Relaxed crystal structures

K3SbSe4 (Cmc21), relaxed in PBE:
{"group": "Cmc2_1", "cell": {"a": 11.329, "b": 11.875, "c": 8.14}, "sites": [["K", "4a", 0, 0.2071, 0], ["K", "8b", 0.2259, 0.4721, 0.0088], ["Sb", "4a", 0, 0.2551, 0.5015], ["Se", "4a", 0, 0.069, 0.3506], ["Se", "4a", 0, 0.4148, 0.2961], ["Se", "8b", 0.1815, 0.2686, 0.6794]]}

KLi2Sb (Fm-3m), relaxed in PBE:
{"group": "Fm-3m", "cell": {"a": 7.222}, "sites": [["Sb", "4a", 0, 0, 0], ["K", "4b", 0.5, 0.5, 0.5], ["Li", "8c", 0.25, 0.25, 0.25]]}
